Relaxed structures: Fm-3m Pt(111) on P63/mmc La(0001)

7 cells of Pt(111) on 4 of La(0001), with [3-1-2] along [11-20]; the film is strained by +1.9% and +1.9% in the plane and −2.3% along its normal. The learned potential PET-MAD placed the film on the substrate, for up to three pairs of terminations. DFT then relaxed up to 6 Å on each side of the interface, with the rest of the substrate held and the rest of the film rigid, and the same atoms of each slab alone.

The interface (La16Pt42), relaxed in r2SCAN+rVV10:
58
Lattice="7.5005 0 0 -3.7503 6.4957 0 0 0 35.84" pbc="T T F"
La 0.004 2.159 6.856
La 3.754 2.159 6.856
La -1.871 5.407 6.856
La 1.879 5.407 6.856
La -1.863 3.236 9.625
La 1.887 3.236 9.625
La -3.738 6.484 9.625
La 0.012 6.484 9.625
La -1.593 5.553 12.539
La 0.313 2.345 12.563
La 4.093 2.16 12.729
La 2.21 5.477 12.722
La 1.081 0.647 15.813
La 4.899 0.626 15.786
La 3.052 3.843 15.812
La -0.731 3.941 15.816
Pt -0.222 1.99 17.971
Pt 2.486 2.061 17.991
Pt 4.932 3.37 17.999
Pt 1.087 4.354 17.983
Pt 3.451 5.7 17.98
Pt -1.287 5.821 17.96
Pt 4.859 0.63 18.403
Pt 0.584 0.023 20.398
Pt 1.1 2.793 20.363
Pt 3.748 3.737 20.401
Pt -1.047 4.623 20.387
Pt 3.184 0.913 20.463
Pt 5.935 1.925 20.464
Pt 1.679 5.542 20.467
Pt -0.497 3.111 22.649
Pt -2.652 4.954 22.645
Pt 6.463 0.319 22.66
Pt 1.618 1.25 22.65
Pt 4.307 2.174 22.658
Pt 2.171 4.012 22.651
Pt 0.022 5.874 22.657
Pt 4.847 0.624 24.839
Pt 0.025 1.552 24.839
Pt 2.704 2.48 24.839
Pt 5.382 3.408 24.839
Pt 0.561 4.336 24.839
Pt 3.239 5.264 24.839
Pt -1.583 6.192 24.839
Pt 0.56 0.007 27.035
Pt 3.239 0.935 27.035
Pt 5.917 1.863 27.035
Pt 1.095 2.791 27.035
Pt 3.774 3.719 27.035
Pt -1.048 4.647 27.035
Pt 1.631 5.575 27.035
Pt 6.45 0.318 29.269
Pt 1.628 1.246 29.269
Pt 4.307 2.174 29.269
Pt -0.515 3.102 29.269
Pt 2.164 4.029 29.269
Pt -2.658 4.957 29.269
Pt 0.021 5.885 29.269

The strained slab of Fm-3m Pt(111) alone (Pt42), relaxed in r2SCAN+rVV10:
42
Lattice="7.5005 0 0 -3.7503 6.4957 0 0 0 25.6" pbc="T T F"
Pt 4.819 0.582 7.292
Pt -0.003 1.51 7.292
Pt 2.676 2.438 7.292
Pt 5.355 3.366 7.292
Pt 0.533 4.294 7.292
Pt 3.211 5.222 7.292
Pt -1.61 6.15 7.292
Pt 3.215 0.892 9.529
Pt 5.894 1.82 9.529
Pt 1.072 2.748 9.529
Pt 3.751 3.676 9.529
Pt -1.071 4.604 9.529
Pt 1.607 5.532 9.529
Pt -3.214 6.46 9.529
Pt 6.427 0.274 11.715
Pt 1.605 1.202 11.715
Pt 4.284 2.13 11.715
Pt -0.538 3.058 11.715
Pt 2.141 3.986 11.715
Pt -2.681 4.913 11.715
Pt -0.002 5.841 11.715
Pt 4.821 0.582 13.898
Pt -0.001 1.51 13.898
Pt 2.678 2.438 13.898
Pt 5.357 3.365 13.898
Pt 0.535 4.293 13.898
Pt 3.214 5.221 13.898
Pt -1.608 6.149 13.898
Pt 3.213 0.892 16.093
Pt 5.892 1.82 16.093
Pt 1.07 2.748 16.093
Pt 3.749 3.676 16.093
Pt -1.073 4.604 16.093
Pt 1.606 5.532 16.093
Pt -3.216 6.46 16.093
Pt 6.424 0.275 18.328
Pt 1.603 1.203 18.328
Pt 4.281 2.131 18.328
Pt -0.54 3.059 18.328
Pt 2.138 3.987 18.328
Pt -2.683 4.915 18.328
Pt -0.005 5.843 18.328
